Relaxed crystal structures

CuTl2As (R3m), relaxed in r2SCAN:
{"group": "R3m", "cell": {"a": 4.126, "c": 21.41}, "sites": [["Cu", "3a", 0, 0, 0], ["Tl", "3a", 0, 0, 0.237], ["Tl", "3a", 0, 0, 0.4316], ["As", "3a", 0, 0, 0.6679]]}

TmCuAs2 (P4/nmm), relaxed in r2SCAN:
{"group": "P4/nmm", "origin": 2, "cell": {"a": 3.846, "c": 9.772}, "sites": [["Tm", "2c", 0.25, 0.25, 0.2651], ["Cu", "2a", 0.75, 0.25, 0], ["As", "2b", 0.75, 0.25, 0.5], ["As", "2c", 0.25, 0.25, 0.838]]}

ZrCuSiAs (P4/nmm), relaxed in revTPSS:
{"group": "P4/nmm", "origin": 2, "cell": {"a": 3.644, "c": 9.498}, "sites": [["Zr", "2c", 0.25, 0.25, 0.2746], ["Cu", "2a", 0.75, 0.25, 0], ["Si", "2b", 0.75, 0.25, 0.5], ["As", "2c", 0.25, 0.25, 0.8221]]}

Zr4Cu3As8 (P-4m2), relaxed in r2SCAN:
{"group": "P-4m2", "cell": {"a": 3.77, "c": 18.681}, "sites": [["Zr", "2g", 0, 0.5, 0.1426], ["Zr", "2g", 0, 0.5, 0.6307], ["Cu", "1a", 0, 0, 0], ["Cu", "1b", 0.5, 0.5, 0], ["Cu", "1c", 0.5, 0.5, 0.5], ["As", "2e", 0, 0, 0.2555], ["As", "2f", 0.5, 0.5, 0.2549], ["As", "2g", 0, 0.5, 0.4211], ["As", "2g", 0, 0.5, 0.9112]]}

Zr4Cu3As8 (P-42m), relaxed in r2SCAN:
{"group": "P-42m", "cell": {"a": 5.326, "c": 9.394}, "sites": [["Zr", "4n", 0.2549, 0.2549, 0.7247], ["Cu", "1d", 0.5, 0.5, 0], ["Cu", "2e", 0.5, 0, 0], ["As", "4n", 0.2452, 0.2452, 0.1688], ["As", "1b", 0.5, 0.5, 0.5], ["As", "1c", 0, 0, 0.5], ["As", "2f", 0.5, 0, 0.5]]}

CuTl2As (Cmcm), relaxed in r2SCAN:
{"group": "Cmcm", "cell": {"a": 12.655, "b": 6.316, "c": 5.162}, "sites": [["Cu", "4a", 0, 0, 0], ["As", "4c", 0, 0.3047, 0.25], ["Tl", "8g", 0.3471, 0.2002, 0.25]]}
